Relaxed structures from a DFT study of these cases:
- off-center N on Si's site in NiSi (Pnma)
- interstitial N in NiSi (Pnma)
- off-center N on Ni's site in NiSi (Pnma)

They can include metastable forms and reference structures, such as a clean host or a free molecule. Learned potentials proposed many of the starting structures, and made any amorphous part.

A periodic cell (NNi96Si96), relaxed in r2SCAN:
193
Lattice="-10.2237 10.0283 0 10.2237 10.0283 0 0 -10.0283 -11.1466" pbc="T T T"
Si 0.926 -5.822 -10.676
Si -4.202 -2.506 -10.677
Si 0.915 -2.503 -10.685
Si 6.042 -2.498 -10.687
Si -4.202 0.835 -10.677
Si 0.915 0.831 -10.685
Si 6.042 0.827 -10.687
Si -4.208 4.181 -10.674
Si 0.926 4.151 -10.676
Si 6.016 4.176 -10.674
Si -9.293 0.919 -10.647
Si 0.93 7.438 -10.647
Ni -2.602 -4.174 -10.086
Ni 2.525 -4.163 -10.089
Ni -7.733 -0.836 -10.131
Ni -2.596 -0.836 -10.093
Ni 2.513 -0.836 -10.093
Ni 7.665 -0.836 -10.12
Ni -7.688 2.547 -10.08
Ni -2.602 2.503 -10.086
Ni 2.525 2.492 -10.089
Ni 7.608 2.525 -10.073
Ni -2.616 5.832 -10.073
Ni 2.536 5.81 -10.08
Ni -0.03 9.193 -9.506
Ni -0.042 -7.473 -9.373
Ni -0.039 -4.166 -9.406
Ni -5.159 -0.836 -9.414
Ni -0.04 -0.836 -9.414
Ni 5.076 -0.836 -9.415
Ni -5.15 2.509 -9.404
Ni -0.039 2.494 -9.406
Ni 5.076 2.49 -9.41
Ni -0.042 5.802 -9.373
Ni 5.074 5.848 -9.404
Ni -5.148 5.867 -9.41
Si -1.653 -5.834 -8.804
Si -1.647 -2.504 -8.823
Si 3.471 -2.496 -8.816
Si -6.761 0.834 -8.841
Si -1.647 0.833 -8.823
Si 3.471 0.824 -8.816
Si 8.589 0.84 -8.841
Si -6.742 4.2 -8.813
Si -1.653 4.163 -8.804
Si 3.482 4.157 -8.813
Si -1.635 7.517 -8.841
Si 3.462 7.522 -8.841
Si 1.645 -4.178 -7.892
Si -3.473 -0.836 -7.897
Si 1.636 -0.836 -7.894
Si -8.568 2.516 -7.891
Si -3.475 2.507 -7.886
Si 1.645 2.506 -7.892
Si 6.747 2.496 -7.885
Si 1.656 5.841 -7.891
Si -3.477 5.861 -7.885
Si 6.749 5.85 -7.886
Si -3.453 9.193 -7.922
Si 1.627 9.193 -7.934
Ni 0.041 -5.848 -7.306
Ni 0.038 -2.515 -7.315
Ni -5.076 0.828 -7.312
Ni 0.038 0.844 -7.315
Ni 5.151 0.815 -7.302
Ni -5.069 4.182 -7.303
Ni 0.041 4.177 -7.306
Ni 5.154 4.175 -7.303
Ni -5.073 7.542 -7.302
Ni 0.041 7.521 -7.324
Ni 5.147 7.529 -7.312
Ni 0.041 10.864 -7.324
Ni -2.515 -2.508 -6.628
Ni 2.592 -2.503 -6.62
Ni -2.515 0.837 -6.628
Ni 2.592 0.832 -6.62
Ni -7.62 4.179 -6.624
Ni -2.523 4.191 -6.623
Ni 2.604 4.178 -6.624
Ni 7.701 4.166 -6.623
Ni -2.515 7.531 -6.633
Ni 2.594 7.534 -6.643
Ni -2.515 10.855 -6.633
Ni 2.594 10.851 -6.643
Si -0.918 -0.836 -6.065
Si -0.919 -4.189 -6.046
Si 4.179 -0.836 -6.012
Si -6.024 2.498 -6.045
Si -0.919 2.517 -6.046
Si 4.2 2.499 -6.045
Si -6.023 5.858 -6.045
Si -0.915 5.855 -6.044
Si 4.2 5.859 -6.045
Si -0.912 9.193 -6.048
Si 4.206 9.193 -6.033
Si -0.915 12.53 -6.044
Si 0.907 -2.529 -5.12
Si -4.185 0.835 -5.111
Si 0.907 0.858 -5.12
Si -4.212 4.189 -5.114
Si 0.916 4.194 -5.121
Si 6.011 4.167 -5.114
Si -4.199 7.533 -5.109
Si 0.917 7.531 -5.125
Si 6.039 7.522 -5.111
Si -4.199 10.853 -5.109
Si 0.917 10.854 -5.125
Si 0.916 14.191 -5.121
Ni -2.585 -0.836 -4.503
Ni 2.483 -0.836 -4.472
Ni 2.521 2.527 -4.53
Ni -2.612 2.553 -4.539
Ni -7.703 5.83 -4.53
Ni 7.611 5.804 -4.539
Ni -2.597 5.859 -4.525
Ni 2.521 5.865 -4.528
Ni -2.595 9.193 -4.523
Ni 2.523 9.193 -4.525
Ni -2.597 12.527 -4.525
Ni 2.521 12.521 -4.528
Ni -0.091 -0.836 -3.941
Ni -0.044 2.534 -3.864
Ni -0.044 15.851 -3.864
Ni -5.15 2.501 -3.847
Ni 5.07 2.504 -3.844
Ni -5.154 5.853 -3.844
Ni -0.036 5.868 -3.849
Ni 5.074 5.856 -3.847
Ni -5.177 9.193 -3.827
Ni -0.037 9.193 -3.848
Ni 5.101 9.193 -3.836
Ni -0.036 12.517 -3.849
Si -1.659 0.917 -3.269
Si -6.744 4.16 -3.257
Si 3.48 4.197 -3.257
Si 8.565 7.439 -3.269
Si 3.463 0.878 -3.248
Si -1.642 4.199 -3.248
Si -6.761 7.479 -3.248
Si -1.646 7.526 -3.249
Si 3.486 7.531 -3.25
Si -1.646 10.859 -3.249
Si 3.486 10.854 -3.25
Si -1.642 14.186 -3.248
Si -3.475 2.525 -2.325
Si 1.65 2.563 -2.342
Si 6.749 5.832 -2.325
Si -3.48 5.861 -2.327
Si 1.649 5.868 -2.334
Si -3.477 9.193 -2.328
Si 1.644 9.193 -2.332
Si 6.798 9.193 -2.319
Si -3.48 12.524 -2.327
Si 1.649 12.517 -2.334
Si 1.65 15.823 -2.342
Si -8.33 9.193 -2.222
N 0.194 -0.836 -2.029
Ni -5.069 4.166 -1.735
Ni 0.039 4.226 -1.733
Ni 5.154 4.191 -1.735
Ni -5.075 7.521 -1.725
Ni 0.039 7.524 -1.734
Ni 5.17 7.531 -1.735
Ni -5.075 10.864 -1.725
Ni 0.039 10.862 -1.734
Ni 5.17 10.854 -1.735
Ni 0.039 14.159 -1.733
Ni 0.01 1.11 -1.649
Ni 0.01 17.275 -1.649
Ni 2.605 4.207 -1.055
Ni -2.524 7.526 -1.052
Ni 2.599 7.529 -1.054
Ni 7.718 7.502 -1.065
Ni -2.524 10.859 -1.052
Ni 2.599 10.857 -1.054
Ni 7.718 10.883 -1.065
Ni 2.605 14.178 -1.055
Ni -2.53 4.203 -1.049
Ni -7.595 7.429 -1.027
Ni -7.595 10.956 -1.027
Ni -2.53 14.183 -1.049
Si 9.331 9.193 -0.567
Si -5.999 5.819 -0.451
Si -0.921 5.866 -0.451
Si 4.209 5.869 -0.462
Si -6.029 9.193 -0.456
Si -0.918 9.193 -0.465
Si 4.204 9.193 -0.457
Si -0.921 12.519 -0.451
Si 4.209 12.517 -0.462
Si -5.999 12.566 -0.451
Si -0.938 2.611 -0.392
Si -0.938 15.774 -0.392

A periodic cell (NNi95Si96), relaxed in r2SCAN:
192
Lattice="-10.2237 10.0283 0 10.2237 10.0283 0 0 -10.0283 -11.1466" pbc="T T T"
Si 0.908 -5.837 -10.688
Si -4.203 -2.507 -10.669
Si -9.288 0.84 -10.684
Si 0.908 0.823 -10.688
Si 6.035 0.823 -10.703
Si -4.211 0.863 -10.682
Si -4.189 4.191 -10.703
Si 0.936 4.174 -10.684
Si 6.013 4.151 -10.682
Si 0.929 7.521 -10.69
Si 0.781 -2.507 -10.578
Si 6.249 -2.507 -10.55
Ni -2.624 -4.199 -10.077
Ni 2.495 -4.181 -10.078
Ni -7.691 -0.84 -10.091
Ni -2.624 -0.815 -10.077
Ni 2.495 -0.833 -10.078
Ni 7.683 -0.778 -10.101
Ni -7.701 2.533 -10.103
Ni -2.589 2.525 -10.099
Ni 2.523 2.481 -10.103
Ni 7.634 2.489 -10.099
Ni -2.541 5.792 -10.101
Ni 2.532 5.854 -10.091
Ni 5.077 -0.884 -9.478
Ni -5.146 5.898 -9.478
Ni -0.026 -7.522 -9.415
Ni -0.082 -4.213 -9.383
Ni -5.149 -0.82 -9.415
Ni -0.082 -0.802 -9.383
Ni -5.153 2.542 -9.424
Ni -0.026 2.508 -9.415
Ni 5.071 2.472 -9.424
Ni 5.074 5.834 -9.415
Ni -0.009 5.853 -9.416
Ni -0.009 9.189 -9.416
Si -1.653 -5.876 -8.82
Si -1.669 -2.507 -8.815
Si 3.433 -2.507 -8.827
Si 3.464 0.816 -8.821
Si 8.616 0.846 -8.804
Si -6.751 0.852 -8.845
Si -1.653 0.861 -8.82
Si -6.76 4.198 -8.821
Si -1.608 4.168 -8.804
Si 3.473 4.162 -8.845
Si -1.624 7.521 -8.841
Si 3.496 7.521 -8.812
Si 1.624 -4.188 -7.89
Si -3.478 -0.824 -7.876
Si 1.624 -0.826 -7.89
Si -8.57 2.504 -7.897
Si -3.47 2.533 -7.906
Si 1.654 2.51 -7.897
Si 6.754 2.481 -7.906
Si 6.746 5.839 -7.876
Si -3.465 5.859 -7.922
Si 1.665 5.862 -7.894
Si -3.465 9.184 -7.922
Si 1.665 9.181 -7.894
Ni 0.04 -5.872 -7.302
Ni 0.026 -2.507 -7.306
Ni 5.149 0.811 -7.317
Ni -5.07 0.864 -7.34
Ni 0.04 0.858 -7.302
Ni 5.153 4.15 -7.34
Ni -5.074 4.203 -7.317
Ni 0.066 4.191 -7.296
Ni -5.077 7.521 -7.333
Ni 0.053 7.521 -7.304
Ni 5.166 7.521 -7.28
Ni 0.066 10.852 -7.296
Ni -2.529 -2.507 -6.611
Ni 2.585 -2.507 -6.629
Ni 2.595 0.834 -6.622
Ni -2.494 0.865 -6.641
Ni 7.729 4.15 -6.641
Ni -7.629 4.18 -6.622
Ni -2.511 4.198 -6.629
Ni 2.608 4.192 -6.633
Ni -2.514 7.521 -6.64
Ni 2.632 7.521 -6.609
Ni -2.511 10.845 -6.629
Ni 2.608 10.85 -6.633
Si -0.912 -4.189 -6.045
Si -0.912 -0.825 -6.045
Si 4.191 -0.843 -6.04
Si -6.034 2.517 -6.05
Si -0.895 2.533 -6.028
Si 4.19 2.498 -6.05
Si 4.223 5.826 -6.041
Si -6.032 5.857 -6.04
Si -0.906 5.856 -6.03
Si -0.906 9.187 -6.03
Si 4.223 9.217 -6.041
Si -0.895 12.509 -6.028
Si -4.172 0.9 -5.173
Si 6.052 4.115 -5.173
Si 0.908 -2.507 -5.108
Si 0.916 0.848 -5.104
Si -4.201 4.176 -5.111
Si 0.965 4.22 -5.087
Si -4.2 7.521 -5.124
Si 0.915 7.521 -5.108
Si 0.965 10.822 -5.087
Si -4.201 10.866 -5.111
Si 0.916 14.194 -5.104
Si 6.028 7.521 -5.038
Ni -2.581 -0.826 -4.527
Ni 2.516 -0.836 -4.52
Ni -2.581 2.527 -4.525
Ni 2.521 2.521 -4.515
Ni 7.643 5.84 -4.527
Ni -7.707 5.85 -4.52
Ni -2.605 5.852 -4.524
Ni -2.605 9.19 -4.524
Ni -2.581 12.516 -4.525
Ni 2.521 12.522 -4.515
Ni 2.589 5.994 -4.428
Ni 2.589 9.048 -4.428
Ni 5.13 5.72 -3.902
Ni 5.13 9.323 -3.902
Ni -0.035 -0.826 -3.844
Ni -5.156 2.491 -3.842
Ni -0.027 2.53 -3.837
Ni 5.068 2.523 -3.842
Ni -5.154 5.85 -3.848
Ni -0.047 5.852 -3.839
Ni -5.154 9.192 -3.848
Ni -0.047 9.19 -3.839
Ni -0.027 12.513 -3.837
Ni -0.035 15.869 -3.844
Si 3.472 0.843 -3.258
Si -6.751 4.172 -3.258
Si 3.462 4.22 -3.25
Si -6.754 7.521 -3.251
Si -1.665 7.521 -3.252
Si 8.582 7.521 -3.265
Si 3.462 10.822 -3.25
Si -1.636 0.844 -3.248
Si -1.649 4.187 -3.246
Si 3.963 7.521 -3.154
Si -1.649 10.856 -3.246
Si -1.636 14.198 -3.248
Si -3.483 2.487 -2.328
Si 1.661 2.542 -2.317
Si -3.478 5.842 -2.322
Si 6.765 5.85 -2.324
Si 1.59 5.875 -2.312
Si -8.577 9.2 -2.322
Si -3.478 9.201 -2.322
Si 1.59 9.167 -2.312
Si 6.765 9.193 -2.324
Si 1.661 12.501 -2.317
Si -3.483 12.556 -2.328
Si 1.647 15.871 -2.322
Ni 0.065 0.86 -1.741
Ni -5.077 4.169 -1.735
Ni 0.03 4.181 -1.734
Ni 5.153 4.252 -1.724
Ni -5.071 7.521 -1.733
Ni -0.036 7.521 -1.707
Ni 5.153 10.79 -1.724
Ni -5.077 10.873 -1.735
Ni 0.03 10.861 -1.734
Ni 0.065 14.183 -1.741
Ni 0.043 17.55 -1.742
N 4.19 7.521 -1.368
Ni -2.535 4.156 -1.053
Ni 2.599 4.24 -1.055
Ni -7.621 7.521 -1.057
Ni 7.724 7.521 -1.076
Ni 2.599 10.803 -1.055
Ni -7.614 10.882 -1.058
Ni -2.535 10.886 -1.053
Ni 7.735 10.882 -1.053
Ni -2.489 14.188 -1.053
Ni 2.61 14.189 -1.058
Ni -2.535 7.521 -1.048
Ni 2.304 7.521 -0.95
Si -0.9 2.511 -0.459
Si -6.022 5.847 -0.469
Si 4.178 5.932 -0.488
Si 4.178 9.111 -0.488
Si -6.022 9.195 -0.469
Si 9.349 9.208 -0.479
Si -0.9 12.532 -0.459
Si 4.199 12.497 -0.483
Si -6.024 12.574 -0.483
Si -0.875 15.863 -0.479
Si -0.956 5.825 -0.448
Si -0.956 9.218 -0.448

A periodic cell (NNi96Si95), relaxed in r2SCAN:
192
Lattice="-10.2237 10.0283 0 10.2237 10.0283 0 0 -10.0283 -11.1466" pbc="T T T"
Si 0.915 -5.847 -10.674
Si -4.202 -2.507 -10.712
Si 0.915 -2.507 -10.676
Si 6.033 -2.507 -10.663
Si -9.321 0.845 -10.688
Si -4.194 0.843 -10.704
Si 0.915 0.832 -10.674
Si 6.026 0.848 -10.662
Si -4.198 4.167 -10.662
Si 0.902 4.17 -10.688
Si 6.029 4.171 -10.704
Si 0.904 7.521 -10.7
Ni -2.587 -4.175 -10.114
Ni 2.521 -4.185 -10.084
Ni -7.727 -0.814 -10.131
Ni -2.587 -0.839 -10.114
Ni 2.521 -0.829 -10.084
Ni 7.629 -0.824 -10.082
Ni -7.71 2.495 -10.078
Ni -2.595 2.501 -10.083
Ni 2.513 2.519 -10.078
Ni 7.629 2.514 -10.083
Ni -2.595 5.838 -10.082
Ni 2.497 5.828 -10.131
Ni -5.166 -0.819 -9.482
Ni 5.058 5.834 -9.482
Ni -0.036 -7.518 -9.404
Ni -0.038 -4.167 -9.402
Ni -0.038 -0.847 -9.402
Ni 5.074 -0.83 -9.398
Ni -5.153 2.487 -9.398
Ni -0.036 2.503 -9.404
Ni 5.071 2.527 -9.398
Ni -5.15 5.844 -9.398
Ni -0.046 5.85 -9.419
Ni -0.046 9.193 -9.419
Si 3.403 7.521 -8.914
Si -1.632 -5.849 -8.824
Si -1.675 -2.507 -8.773
Si 3.475 -2.507 -8.821
Si -6.752 0.814 -8.81
Si -1.632 0.834 -8.824
Si 3.473 0.85 -8.816
Si 8.578 0.845 -8.814
Si -6.75 4.165 -8.816
Si -1.645 4.169 -8.814
Si 3.472 4.201 -8.81
Si -1.651 7.521 -8.827
Si -3.466 -0.806 -7.975
Si 6.757 5.821 -7.975
Si 1.654 -4.181 -7.887
Si 1.654 -0.834 -7.887
Si -8.581 2.487 -7.873
Si -3.489 2.468 -7.871
Si 1.643 2.527 -7.873
Si 6.734 2.546 -7.871
Si -3.469 5.838 -7.884
Si 1.639 5.861 -7.91
Si -3.469 9.205 -7.884
Si 1.639 9.182 -7.91
Ni 5.152 7.521 -7.594
Ni 0.037 -5.826 -7.297
Ni 0.04 -2.507 -7.312
Ni -5.081 0.727 -7.272
Ni 0.037 0.812 -7.297
Ni 5.153 0.856 -7.3
Ni -5.071 4.158 -7.3
Ni 0.039 4.181 -7.306
Ni 5.143 4.288 -7.272
Ni -5.069 7.521 -7.3
Ni 0.026 7.521 -7.313
Ni 0.039 10.861 -7.306
Ni 2.613 7.521 -6.66
Ni -2.775 -2.507 -6.569
Ni 2.617 -2.507 -6.626
Ni -2.527 0.797 -6.621
Ni 2.599 0.853 -6.623
Ni -7.625 4.162 -6.623
Ni -2.519 4.159 -6.622
Ni 2.613 4.223 -6.63
Ni 7.696 4.217 -6.621
Ni -2.521 7.521 -6.626
Ni 2.613 10.819 -6.63
Ni -2.519 10.883 -6.622
Si -0.959 -4.131 -6.033
Si -0.959 -0.883 -6.033
Si 4.204 -0.824 -6.041
Si -6.015 2.458 -6.049
Si -0.911 2.494 -6.042
Si 4.208 2.557 -6.049
Si -6.019 5.838 -6.041
Si -0.92 5.847 -6.039
Si -0.92 9.195 -6.039
Si -0.911 12.548 -6.042
Si 4.412 6.066 -5.9
Si 4.412 8.976 -5.9
N 5.568 7.521 -5.721
Si 0.915 -2.507 -5.125
Si -4.214 0.784 -5.078
Si 0.909 0.833 -5.109
Si -4.201 4.162 -5.108
Si 0.938 4.203 -5.116
Si 6.009 4.231 -5.078
Si -4.199 7.521 -5.106
Si 0.927 7.521 -5.137
Si 0.938 10.839 -5.116
Si -4.201 10.88 -5.108
Si 0.909 14.209 -5.109
Ni -2.582 -0.78 -4.482
Ni 2.519 -0.829 -4.527
Ni -2.595 2.486 -4.524
Ni 2.522 2.531 -4.529
Ni -7.704 5.843 -4.527
Ni -2.597 5.846 -4.523
Ni 7.641 5.794 -4.482
Ni 2.562 5.895 -4.526
Ni 2.562 9.147 -4.526
Ni -2.597 9.197 -4.523
Ni 2.522 12.511 -4.529
Ni -2.595 12.557 -4.524
Ni -0.034 -0.844 -3.842
Ni -5.151 2.491 -3.841
Ni -0.031 2.521 -3.847
Ni 5.073 2.523 -3.841
Ni -5.153 5.843 -3.846
Ni -0.023 5.857 -3.846
Ni -5.153 9.2 -3.846
Ni -0.023 9.186 -3.846
Ni -0.031 12.521 -3.847
Ni -0.034 15.886 -3.842
Ni 5.024 5.798 -3.705
Ni 5.024 9.245 -3.705
Si 3.466 0.851 -3.264
Si -6.757 4.164 -3.264
Si -1.637 4.174 -3.26
Si -6.759 7.521 -3.266
Si -1.634 7.521 -3.26
Si 8.539 7.521 -3.28
Si -1.637 10.869 -3.26
Si -1.628 0.841 -3.244
Si 3.479 4.181 -3.237
Si 3.496 7.521 -3.194
Si 3.479 10.861 -3.237
Si -1.628 14.202 -3.244
Si -3.464 2.5 -2.328
Si 1.643 2.516 -2.329
Si -3.469 5.846 -2.33
Si 1.652 5.859 -2.324
Si 6.761 5.86 -2.318
Si -8.589 9.192 -2.331
Si -3.469 9.196 -2.33
Si 1.652 9.184 -2.324
Si 6.761 9.183 -2.318
Si -3.464 12.543 -2.328
Si 1.643 12.527 -2.329
Si 1.635 15.879 -2.331
Ni -5.075 7.521 -1.757
Ni 0.041 0.843 -1.733
Ni 5.152 4.139 -1.684
Ni -5.073 4.166 -1.75
Ni 0.043 4.183 -1.733
Ni 0.043 7.521 -1.737
Ni 5.168 7.521 -1.699
Ni -5.073 10.876 -1.75
Ni 0.043 10.859 -1.733
Ni 5.152 10.903 -1.684
Ni 0.041 14.199 -1.733
Ni 0.017 17.55 -1.748
Ni -2.51 4.177 -1.064
Ni -7.638 7.521 -1.07
Ni -2.513 7.521 -1.064
Ni -7.638 10.87 -1.066
Ni -2.51 10.865 -1.064
Ni 2.586 14.2 -1.066
Ni 2.594 4.18 -1.048
Ni 2.598 7.521 -1.027
Ni 7.715 7.521 -1.028
Ni 2.594 10.862 -1.048
Ni 7.706 10.864 -1.046
Ni -2.518 14.207 -1.046
Si -0.916 2.513 -0.458
Si -6.036 5.842 -0.499
Si 4.206 5.84 -0.454
Si -0.902 5.853 -0.465
Si -6.036 9.201 -0.499
Si -0.902 9.189 -0.465
Si 4.206 9.202 -0.454
Si 9.304 9.195 -0.467
Si -0.916 12.53 -0.458
Si -0.92 15.876 -0.467
Si -6.036 12.518 -0.445
Si 4.188 12.553 -0.445
